Relaxed structures from a DFT study of the reaction Al (adatom) + Ga (top layer) → Al (top layer) + Ga (adatom) (an adatom's exchange into the top layer) on clean GaSb(110)

They can include metastable forms and reference structures, such as a clean host or a free molecule. Learned potentials proposed many of the starting structures, and made any amorphous part.

A slab (AlGa30H12Sb30, net moment 1 μB), relaxed in r2SCAN+rVV10 with the first 24 atoms held:
73
Lattice="12.9505 0 0 0 12.2098 0 0 0 25" pbc="T T F"
H 2.158 3.586 6
H 6.475 3.586 6
H 10.792 3.586 6
H 2.158 9.691 6
H 6.475 9.691 6
H 10.792 9.691 6
H 0 0.906 6.123
H 4.317 0.906 6.123
H 8.634 0.906 6.123
H 0 7.011 6.123
H 4.317 7.011 6.123
H 8.634 7.011 6.123
Ga 0 0 7.404
Ga 4.317 0 7.404
Ga 8.634 0 7.404
Sb 2.158 4.579 7.404
Sb 6.475 4.579 7.404
Sb 10.792 4.579 7.404
Ga 0 6.105 7.404
Ga 4.317 6.105 7.404
Ga 8.634 6.105 7.404
Sb 2.158 10.684 7.404
Sb 6.475 10.684 7.404
Sb 10.792 10.684 7.404
Ga 2.158 2.964 9.507
Ga 6.483 2.978 9.527
Ga 10.784 2.978 9.527
Ga 2.158 9.071 9.504
Ga 6.485 9.076 9.519
Ga 10.782 9.075 9.519
Sb 8.633 1.44 9.587
Sb 4.326 1.453 9.568
Sb 12.94 1.453 9.568
Sb 8.633 7.54 9.58
Sb 4.321 7.552 9.577
Sb 12.946 7.552 9.577
Sb 2.158 10.643 11.643
Sb 2.158 4.455 11.691
Sb 6.48 4.465 11.735
Sb 10.787 4.466 11.735
Ga -0.001 5.981 11.685
Ga 4.317 5.98 11.685
Ga 8.633 6.006 11.717
Sb 6.491 10.574 11.716
Sb 10.776 10.574 11.716
Ga 4.354 12.124 11.693
Ga 12.912 12.124 11.693
Ga 8.634 12.146 11.753
Sb 4.336 1.454 13.844
Sb 12.931 1.454 13.844
Sb 0.02 7.532 13.82
Sb 4.295 7.532 13.82
Ga 2.158 9.108 13.778
Sb 8.634 1.51 13.913
Ga 2.158 2.962 13.89
Sb 8.633 7.552 13.866
Ga 6.46 9.078 13.931
Ga 10.806 9.078 13.931
Ga 6.458 3.063 14.022
Ga 10.809 3.063 14.022
Ga 4.385 11.642 15.497
Ga 12.883 11.642 15.498
Ga 8.633 11.665 15.53
Ga 8.634 5.593 15.61
Ga 0.108 5.797 15.84
Ga 4.208 5.796 15.84
Sb 2.158 4.13 16.224
Sb 2.158 10.375 16.168
Sb 6.495 10.335 16.296
Sb 10.771 10.335 16.296
Sb 6.41 4.385 16.352
Sb 10.857 4.385 16.353
Al 2.158 7.367 16.678

A slab (AlGa30H12Sb30, net moment 1 μB), relaxed in r2SCAN+rVV10 with the first 24 atoms held:
73
Lattice="12.9505 0 0 0 12.2098 0 0 0 25" pbc="T T F"
H 2.158 3.586 6
H 6.475 3.586 6
H 10.792 3.586 6
H 2.158 9.691 6
H 6.475 9.691 6
H 10.792 9.691 6
H 0 0.906 6.123
H 4.317 0.906 6.123
H 8.634 0.906 6.123
H 0 7.011 6.123
H 4.317 7.011 6.123
H 8.634 7.011 6.123
Ga 0 0 7.404
Ga 4.317 0 7.404
Ga 8.634 0 7.404
Sb 2.158 4.579 7.404
Sb 6.475 4.579 7.404
Sb 10.792 4.579 7.404
Ga 0 6.105 7.404
Ga 4.317 6.105 7.404
Ga 8.634 6.105 7.404
Sb 2.158 10.684 7.404
Sb 6.475 10.684 7.404
Sb 10.792 10.684 7.404
Ga 2.157 2.971 9.517
Ga 6.477 2.971 9.517
Ga 10.792 2.976 9.52
Ga 2.157 9.076 9.517
Ga 6.477 9.076 9.517
Ga 10.792 9.075 9.518
Sb 4.317 1.446 9.577
Sb 8.637 1.448 9.574
Sb 12.947 1.448 9.574
Sb -0.001 7.548 9.58
Sb 8.634 7.548 9.58
Sb 4.317 7.554 9.567
Sb 2.159 4.479 11.704
Sb 6.475 4.479 11.704
Sb 10.792 4.476 11.717
Ga -0.001 6.01 11.714
Ga 4.317 6.007 11.685
Ga 8.634 6.01 11.714
Sb 2.148 10.589 11.701
Sb 6.485 10.589 11.701
Sb 10.792 10.571 11.713
Ga 4.317 12.11 11.704
Ga 8.643 12.119 11.703
Ga 12.941 12.119 11.703
Sb 4.317 7.592 13.784
Sb 4.317 1.449 13.855
Sb 0.005 1.459 13.852
Sb 8.629 1.459 13.852
Ga 2.171 2.997 13.917
Ga 6.463 2.997 13.917
Ga 10.792 2.992 13.936
Sb 0.01 7.556 13.869
Sb 8.624 7.556 13.869
Ga 2.161 9.119 13.923
Ga 6.473 9.119 13.923
Ga 10.792 9.092 13.941
Ga 0.002 11.663 15.528
Ga 4.317 11.66 15.54
Ga 8.632 11.663 15.528
Ga 8.643 5.576 15.591
Ga 12.94 5.576 15.591
Ga 4.317 5.978 15.797
Sb 2.203 4.297 16.232
Sb 6.43 4.297 16.232
Sb 10.792 4.243 16.307
Sb 2.158 10.367 16.286
Sb 6.476 10.367 16.286
Sb 10.792 10.376 16.286
Al 4.317 5.096 18.21

A slab (AlGa30H12Sb30, net moment 1 μB), relaxed in r2SCAN+rVV10 with the first 24 atoms held:
73
Lattice="12.9505 0 0 0 12.2098 0 0 0 25" pbc="T T F"
H 2.158 3.586 6
H 6.475 3.586 6
H 10.792 3.586 6
H 2.158 9.691 6
H 6.475 9.691 6
H 10.792 9.691 6
H 0 0.906 6.123
H 4.317 0.906 6.123
H 8.634 0.906 6.123
H 0 7.011 6.123
H 4.317 7.011 6.123
H 8.634 7.011 6.123
Ga 0 0 7.404
Ga 4.317 0 7.404
Ga 8.634 0 7.404
Sb 2.158 4.579 7.404
Sb 6.475 4.579 7.404
Sb 10.792 4.579 7.404
Ga 0 6.105 7.404
Ga 4.317 6.105 7.404
Ga 8.634 6.105 7.404
Sb 2.158 10.684 7.404
Sb 6.475 10.684 7.404
Sb 10.792 10.684 7.404
Ga 2.15 2.978 9.527
Ga 6.475 2.963 9.507
Ga 10.8 2.978 9.527
Ga 2.148 9.076 9.519
Ga 6.475 9.071 9.504
Ga 10.802 9.075 9.519
Sb 0 1.44 9.587
Sb 4.306 1.454 9.568
Sb 8.644 1.453 9.568
Sb 0 7.539 9.58
Sb 4.312 7.553 9.576
Sb 8.638 7.553 9.577
Sb 6.475 10.643 11.643
Sb 2.154 4.465 11.735
Sb 6.475 4.455 11.691
Sb 10.797 4.465 11.736
Ga 0 6.006 11.717
Ga 4.316 5.98 11.685
Ga 8.635 5.979 11.685
Sb 2.142 10.574 11.717
Sb 10.808 10.574 11.716
Ga 4.278 12.124 11.693
Ga 8.672 12.124 11.693
Ga 0 12.147 11.754
Sb 4.298 1.454 13.844
Sb 8.653 1.454 13.843
Sb 4.338 7.529 13.822
Sb 8.612 7.533 13.819
Ga 6.474 9.107 13.776
Sb 0.001 1.512 13.914
Ga 6.476 2.964 13.891
Sb 0 7.552 13.865
Ga 2.175 9.077 13.93
Ga 10.777 9.077 13.93
Ga 2.177 3.065 14.024
Ga 10.775 3.064 14.023
Ga 4.248 11.641 15.496
Ga 8.704 11.642 15.495
Ga 0.001 11.664 15.528
Ga 0 5.594 15.611
Ga 8.52 5.796 15.838
Ga 4.428 5.801 15.851
Sb 6.474 4.13 16.224
Sb 6.476 10.376 16.167
Sb 2.139 10.334 16.296
Sb 10.814 10.335 16.296
Sb 2.223 4.388 16.355
Sb 10.725 4.388 16.352
Al 6.467 7.381 16.675

A slab (AlGa30H12Sb30, net moment 1 μB), relaxed in r2SCAN+rVV10 with the first 24 atoms held:
73
Lattice="12.9505 0 0 0 12.2098 0 0 0 25" pbc="T T F"
H 2.158 3.586 6
H 6.475 3.586 6
H 10.792 3.586 6
H 2.158 9.691 6
H 6.475 9.691 6
H 10.792 9.691 6
H 0 0.906 6.123
H 4.317 0.906 6.123
H 8.634 0.906 6.123
H 0 7.011 6.123
H 4.317 7.011 6.123
H 8.634 7.011 6.123
Ga 0 0 7.404
Ga 4.317 0 7.404
Ga 8.634 0 7.404
Sb 2.158 4.579 7.404
Sb 6.475 4.579 7.404
Sb 10.792 4.579 7.404
Ga 0 6.105 7.404
Ga 4.317 6.105 7.404
Ga 8.634 6.105 7.404
Sb 2.158 10.684 7.404
Sb 6.475 10.684 7.404
Sb 10.792 10.684 7.404
Ga 2.151 2.967 9.517
Ga 6.484 2.967 9.517
Ga 10.793 2.977 9.518
Ga 2.159 9.074 9.514
Ga 6.475 9.075 9.515
Ga 10.793 9.079 9.522
Sb 8.642 1.447 9.572
Sb 12.945 1.445 9.576
Sb 4.318 1.455 9.569
Sb 4.318 7.545 9.576
Sb -0.001 7.55 9.579
Sb 8.636 7.551 9.578
Ga 4.317 5.931 11.648
Sb 2.137 4.448 11.72
Sb 6.498 4.449 11.717
Sb 10.794 4.461 11.719
Ga 8.641 6 11.702
Ga 12.946 6.004 11.704
Sb 2.155 10.61 11.682
Sb 6.481 10.614 11.682
Sb 10.792 10.587 11.717
Ga 4.316 12.141 11.707
Ga 8.643 12.137 11.715
Ga 12.944 12.132 11.718
Sb 4.317 1.523 13.839
Sb 4.316 7.462 13.785
Ga 2.199 9.051 13.823
Ga 6.432 9.051 13.822
Sb 0.019 1.452 13.887
Sb 8.618 1.454 13.884
Sb 0.008 7.551 13.853
Sb 8.624 7.551 13.851
Ga 10.79 9.071 13.913
Ga 10.792 2.981 13.955
Ga 2.151 3.061 14.012
Ga 6.485 3.061 14.006
Ga 8.69 11.587 15.506
Ga 12.893 11.591 15.511
Ga 4.32 11.717 15.477
Ga 0.018 5.564 15.567
Ga 8.624 5.562 15.561
Ga 4.316 5.899 16.041
Sb 2.234 10.33 16.207
Sb 6.398 10.319 16.209
Sb 2.183 4.324 16.342
Sb 6.453 4.332 16.332
Sb 10.796 4.282 16.284
Sb 10.792 10.259 16.322
Al 4.315 8.338 16.692

A slab (AlGa30H12Sb30, net moment 1 μB), relaxed in r2SCAN+rVV10 with the first 24 atoms held:
73
Lattice="12.9505 0 0 0 12.2098 0 0 0 25" pbc="T T F"
H 2.158 3.586 6
H 6.475 3.586 6
H 10.792 3.586 6
H 2.158 9.691 6
H 6.475 9.691 6
H 10.792 9.691 6
H 0 0.906 6.123
H 4.317 0.906 6.123
H 8.634 0.906 6.123
H 0 7.011 6.123
H 4.317 7.011 6.123
H 8.634 7.011 6.123
Ga 0 0 7.404
Ga 4.317 0 7.404
Ga 8.634 0 7.404
Sb 2.158 4.579 7.404
Sb 6.475 4.579 7.404
Sb 10.792 4.579 7.404
Ga 0 6.105 7.404
Ga 4.317 6.105 7.404
Ga 8.634 6.105 7.404
Sb 2.158 10.684 7.404
Sb 6.475 10.684 7.404
Sb 10.792 10.684 7.404
Ga 2.15 2.967 9.518
Ga 6.483 2.968 9.518
Ga 10.792 2.979 9.521
Ga 2.157 9.076 9.517
Ga 6.477 9.076 9.517
Ga 10.792 9.08 9.522
Sb 8.641 1.446 9.575
Sb 12.943 1.446 9.575
Sb 4.317 1.453 9.57
Sb 4.317 7.549 9.572
Sb 8.636 7.55 9.578
Sb 12.948 7.55 9.578
Ga 4.317 5.941 11.647
Sb 2.139 4.452 11.718
Sb 6.495 4.453 11.718
Sb 10.792 4.467 11.721
Ga 8.637 6.007 11.706
Ga 12.947 6.006 11.706
Sb 2.154 10.606 11.691
Sb 6.479 10.607 11.692
Sb 10.791 10.584 11.715
Ga 4.317 12.139 11.708
Ga 8.641 12.131 11.715
Ga 12.942 12.13 11.714
Sb 4.318 1.514 13.842
Sb 4.316 7.492 13.776
Sb 0.013 1.451 13.878
Sb 8.622 1.452 13.879
Sb 0.006 7.552 13.857
Sb 8.627 7.552 13.857
Ga 2.187 9.068 13.854
Ga 6.445 9.067 13.856
Ga 10.792 9.079 13.919
Ga 2.149 3.047 13.998
Ga 6.486 3.048 13.998
Ga 10.793 2.985 13.954
Ga 8.676 11.601 15.516
Ga 12.907 11.604 15.516
Ga 4.316 11.719 15.5
Ga 0.006 5.562 15.565
Ga 8.626 5.562 15.565
Al 4.316 5.835 15.911
Sb 2.22 10.341 16.231
Sb 6.411 10.34 16.232
Sb 2.161 4.304 16.336
Sb 6.471 4.305 16.336
Sb 10.792 4.278 16.291
Sb 10.793 10.281 16.315
Ga 4.318 8.296 16.817
